Relaxed surfaces of MgPdAs (F-43m)

Miller indices refer to the conventional cell with roughly a = 6.0 Å. A slab's termination, or an adsorbate's site, needn't be the most stable one. Unless it was free, the lattice is the bulk crystal's, which may come from another functional.

A (111) slab (4 As, 4 Mg and 4 Pd atoms), relaxed in PBEsol with the first 6 atoms held:
12
Lattice="4.2578 0 0 -2.1289 3.6874 0 0 0 26.4878" pbc="T T F"
Mg 2.129 1.229 10.637
Pd 0 0 11.506
As 0 2.458 12.375
Mg 0 0 14.113
Pd 0 2.458 14.982
As 2.129 1.229 15.851
Mg 0 2.458 7.388
Pd 2.129 1.229 8.096
As 0 0 8.765
Mg 0 2.458 17.568
Pd 2.129 1.229 18.507
As 0 0 19.044

A (331) slab (10 As, 10 Mg and 10 Pd atoms), relaxed in PBEsol with the first 12 atoms held:
30
Lattice="4.2578 0 0 2.1289 9.2797 0 0 0 27.4435" pbc="T T F"
Mg 4.258 3.907 11.304
Pd 2.129 2.442 11.65
As 4.258 0.977 11.995
Mg 2.129 7.326 12.686
Pd 4.258 5.861 13.031
As 2.129 4.396 13.376
Mg 2.129 1.465 14.067
Pd 0 0 14.412
As 4.258 7.815 14.758
Mg 4.258 4.884 15.449
Pd 2.129 3.419 15.794
As 4.258 1.954 16.139
Mg 4.257 2.586 7.494
Pd 2.129 1.071 7.612
As 2.129 9.117 7.849
Mg 2.128 6.342 8.529
Pd 4.256 4.801 8.913
As 2.128 3.371 9.047
Mg 2.128 0.423 10.045
Pd 2.129 8.256 10.272
As 4.258 6.779 10.573
Mg 2.121 8.475 16.954
Pd 4.25 6.925 17.128
As 2.124 5.412 17.482
Mg 2.121 2.095 18.073
Pd 4.248 0.834 19.035
As 4.251 8.687 18.986
Mg 4.25 5.838 19.483
Pd 2.121 4.162 19.634
As 4.25 3.075 20.101

A (100) slab (10 As, 10 Mg and 10 Pd atoms), relaxed in PBEsol:
30
Lattice="6.0215 0 0 0 6.0215 0 0 0 29.3737" pbc="T T F"
Pd 1.505 4.516 7.714
Mg 3.251 0.235 8.641
Mg 5.781 2.775 8.641
As 6.008 0.011 8.752
As 3.025 3 8.752
Pd 1.505 1.505 10.126
Pd 4.516 4.516 10.14
As 3.014 0.004 11.688
Mg 3.002 3.014 11.657
As 6.018 3.006 11.688
Mg 0.009 6.018 11.657
Pd 4.516 1.505 13.153
Pd 1.505 4.516 13.169
Mg 3.017 0 14.687
As 6.019 0 14.687
As 3.013 3.011 14.687
Mg 6.015 3.011 14.687
Pd 1.505 1.505 16.204
Pd 4.516 4.516 16.22
Mg 0.009 0.003 17.717
Mg 3.002 3.008 17.717
As 6.018 3.015 17.686
As 3.014 6.017 17.686
Pd 4.516 1.505 19.234
Pd 1.505 4.516 19.248
As 3.025 3.021 20.622
As 6.008 6.011 20.622
Mg 5.781 3.246 20.733
Mg 3.251 5.786 20.733
Pd 1.505 1.505 21.659

A (110) slab (7 As, 7 Mg and 7 Pd atoms), relaxed in PBEsol:
21
Lattice="4.2578 0 0 0 6.0215 0 0 0 27.0935" pbc="T T F"
As 0 0.066 7.198
Mg 0 2.926 7.227
Pd 2.129 1.296 7.251
As 2.129 2.982 9.221
Pd 0 4.539 9.224
Mg 2.129 5.991 9.419
As 0 0.046 11.423
Pd 2.129 1.577 11.436
Mg 0 3.073 11.402
Mg 2.129 0.053 13.547
As 2.129 3.071 13.547
Pd 0 4.574 13.547
As 0 0.046 15.67
Pd 2.129 1.577 15.657
Mg 0 3.073 15.691
Mg 2.129 5.991 17.674
As 2.129 2.982 17.872
Pd 0 4.539 17.87
Pd 2.129 1.296 19.842
As 0 0.066 19.895
Mg 0 2.926 19.866

A (311) slab (9 As, 9 Mg and 9 Pd atoms), relaxed in PBEsol with the first 12 atoms held:
27
Lattice="4.2578 0 0 -2.1289 7.0608 0 0 0 30.206" pbc="T T F"
As 0 3.851 11.699
Pd 0 1.284 12.153
Mg 2.129 5.777 12.607
As 2.129 0.642 13.514
Pd 0 5.135 13.968
Mg 0 2.568 14.422
As 2.129 4.493 15.33
Pd 2.129 1.926 15.784
Mg 0 6.419 16.238
As 0 1.284 17.146
Pd 2.129 5.777 17.599
Mg 2.129 3.209 18.053
Mg 0.001 1.836 7.715
As 2.129 3.266 8.067
Pd 2.13 0.644 8.658
Mg -0.001 5.017 8.832
As 2.13 6.981 9.86
Pd 2.128 4.494 10.344
Mg 2.129 1.96 10.835
As 0 5.061 18.771
Pd 0 2.472 19.445
Mg 2.131 6.913 20.066
As 2.129 2.045 20.744
Mg 0.005 4.369 21.375
Pd 0.003 6.962 21.963
Pd 2.134 3.54 22.62
As 2.132 5.957 22.715

A (211) slab (10 As, 10 Mg and 10 Pd atoms), relaxed in PBEsol with the first 9 atoms held:
30
Lattice="4.2578 0 0 0 10.4295 0 0 0 26.6113" pbc="T T F"
Pd 0 0.869 12.077
As 0 3.477 12.077
Mg 0 8.691 12.077
As 2.129 0 13.306
Mg 2.129 5.215 13.306
Pd 2.129 7.822 13.306
Mg 0 1.738 14.535
Pd 0 4.346 14.535
As 0 6.953 14.535
Mg 0 2.27 7.79
As 2.129 3.624 8.34
Pd 2.129 0.984 8.529
Mg 2.129 8.79 8.658
Mg 0 5.099 9.453
As 0 10.359 9.508
Pd 0 7.757 9.719
Pd 2.129 4.353 10.842
As 2.129 6.89 10.813
Mg 2.129 1.789 10.938
Pd 2.129 0.733 15.709
As 2.129 3.527 15.771
Mg 2.129 8.521 15.843
As 0 0.004 16.953
Mg 0 5.361 16.964
Pd 0 7.981 17.43
Mg 2.129 1.862 18.019
As 2.129 6.938 18.2
Pd 2.129 4.446 18.282
Pd 0 1.047 19.15
As 0 3.475 19.214

A (210) slab (20 As, 20 Mg and 20 Pd atoms), relaxed in PBEsol with the first 20 atoms held:
60
Lattice="7.3748 0 0 -2.4583 10.9937 0 0 0 27.7844" pbc="T T F"
Pd 3.687 3.298 11.873
Pd -1.229 8.795 11.873
Mg 0 0 12.546
As 1.229 2.748 12.546
Mg 2.458 5.497 12.546
As 3.687 8.245 12.546
Pd 0 4.947 13.219
Pd 2.458 10.444 13.219
Mg 3.687 1.649 13.892
As 4.917 4.397 13.892
Mg -1.229 7.146 13.892
As 0 9.894 13.892
Pd 1.229 1.099 14.565
Pd 3.687 6.596 14.565
As 6.146 0.55 15.239
Mg 0 3.298 15.239
As 1.229 6.047 15.239
Mg 2.458 8.795 15.239
Pd 4.917 2.748 15.912
Pd 0 8.245 15.912
As 3.436 1.592 7.151
Mg 4.988 3.641 7.643
Pd 2.4 3.624 8.15
Pd 4.501 9.457 8.117
Pd 0.666 10.517 8.441
As 2.258 8.625 8.471
As 0.034 3.339 8.61
Mg 1.19 5.989 8.638
Mg 5.559 0.611 8.69
Pd 6.077 5.342 9.374
As -1.392 10.316 9.811
Mg 2.668 1.761 9.927
As 3.605 4.98 9.87
Mg 4.833 7.619 9.9
Pd 0.038 1.554 10.402
Pd 2.337 7.255 10.623
Mg 1.212 9.609 10.977
As -0.065 6.606 11.208
Mg 6.204 3.697 11.312
As 5.01 1.148 11.362
As 2.42 2.214 16.466
Mg 3.351 4.848 16.488
As 4.956 7.74 16.596
Mg -1.043 10.572 16.844
Pd 3.781 10.001 17.259
Mg 4.355 0.855 17.727
As 6.125 3.884 17.785
Pd 1.201 3.988 17.836
Mg 0.025 6.418 17.828
As 1.365 9.124 17.817
Pd 4.766 5.87 18.369
Pd 6.427 1.769 18.997
Mg 3.874 8.197 19.227
Mg 1.785 1.989 19.397
As 2.481 5.559 19.383
Pd 0.208 10.54 19.418
As -2.264 10.595 19.416
Pd 1.356 7.691 19.721
Mg 4.419 3.683 19.891
As 4.328 1.165 20.453
